Relaxed crystal structures

PdTl6Pb (I4/m), relaxed in r2SCAN:
{"group": "I4/m", "cell": {"a": 7.339, "c": 16.793}, "sites": [["Pd", "4e", 0, 0, 0.0848], ["Pb", "4e", 0, 0, 0.4028], ["Tl", "8h", 0.3277, 0.1294, 0], ["Tl", "16i", 0.1267, 0.3114, 0.1738]]}

PdTl2Pb5 (I4/m), relaxed in r2SCAN:
{"group": "I4/m", "cell": {"a": 7.258, "c": 17.544}, "sites": [["Pd", "4e", 0, 0, 0.0892], ["Pb", "4e", 0, 0, 0.4078], ["Tl", "8h", 0.3216, 0.1248, 0], ["Pb", "16i", 0.1377, 0.3115, 0.1742]]}

PdTl4Pb3 (I4/m), relaxed in r2SCAN:
{"group": "I4/m", "cell": {"a": 7.281, "c": 17.345}, "sites": [["Pd", "4e", 0, 0, 0.085], ["Pb", "4e", 0, 0, 0.4013], ["Pb", "8h", 0.3237, 0.1352, 0], ["Tl", "16i", 0.1284, 0.3111, 0.173]]}

PdPb5Bi2 (I4/m), relaxed in r2SCAN:
{"group": "I4/m", "cell": {"a": 7.38, "c": 17.538}, "sites": [["Pd", "4e", 0, 0, 0.086], ["Pb", "4e", 0, 0, 0.4062], ["Bi", "8h", 0.3091, 0.1284, 0], ["Pb", "16i", 0.1358, 0.3086, 0.172]]}

PdTl5Pb2 (I4/m), relaxed in r2SCAN:
{"group": "I4/m", "cell": {"a": 7.275, "c": 17.187}, "sites": [["Pd", "4e", 0, 0, 0.0844], ["Tl", "4e", 0, 0, 0.3943], ["Pb", "8h", 0.3242, 0.1397, 0], ["Tl", "16i", 0.1218, 0.3135, 0.1728]]}

PdTl5Pb2 (I4/m), relaxed in PBEsol:
{"group": "I4/m", "cell": {"a": 7.215, "c": 16.638}, "sites": [["Pd", "4e", 0, 0, 0.0845], ["Tl", "4e", 0, 0, 0.3873], ["Pb", "8h", 0.3276, 0.1442, 0], ["Tl", "16i", 0.1203, 0.3134, 0.1738]]}

PdTlPb6 (I4/m), relaxed in r2SCAN:
{"group": "I4/m", "cell": {"a": 7.31, "c": 17.405}, "sites": [["Pd", "4e", 0, 0, 0.083], ["Tl", "4e", 0, 0, 0.3919], ["Pb", "8h", 0.3192, 0.1483, 0], ["Pb", "16i", 0.1275, 0.3073, 0.1729]]}

Ca6PdPb (Immm), relaxed in r2SCAN:
{"group": "Immm", "cell": {"a": 9.798, "b": 10.26, "c": 10.632}, "sites": [["Ca", "8n", 0.2961, 0.175, 0], ["Ca", "8m", 0.2959, 0, 0.324], ["Ca", "8l", 0, 0.2053, 0.2328], ["Pd", "4j", 0.5, 0, 0.1318], ["Pb", "2c", 0.5, 0.5, 0], ["Pb", "2a", 0, 0, 0]]}

PdTlPb6 (Cm), relaxed in r2SCAN:
{"group": "Im", "cell": {"a": 7.303, "b": 17.301, "c": 7.363, "beta": 90.05}, "sites": [["Pd", "4b", 0, 0.0857, 0], ["Pb", "4b", 0.0006, 0.4031, 0.0039], ["Pb", "2a", 0.1329, 0, 0.3191], ["Pb", "2a", 0.8643, 0, 0.6816], ["Pb", "2a", 0.3202, 0, 0.8659], ["Pb", "2a", 0.6778, 0, 0.1346], ["Tl", "4b", 0.3144, 0.1736, 0.1303], ["Pb", "4b", 0.6964, 0.1738, 0.8653], ["Pb", "4b", 0.1321, 0.175, 0.6894], ["Pb", "4b", 0.867, 0.1713, 0.311]]}

PdTlPb6 (P4bm), relaxed in r2SCAN:
{"group": "P4bm", "cell": {"a": 6.655, "c": 10.849}, "sites": [["Pd", "2a", 0, 0, 0], ["Tl", "2a", 0, 0, 0.6315], ["Pb", "4c", 0.1746, 0.6746, 0.8514], ["Pb", "4c", 0.3213, 0.8213, 0.1409], ["Pb", "4c", 0.1884, 0.6884, 0.4141]]}
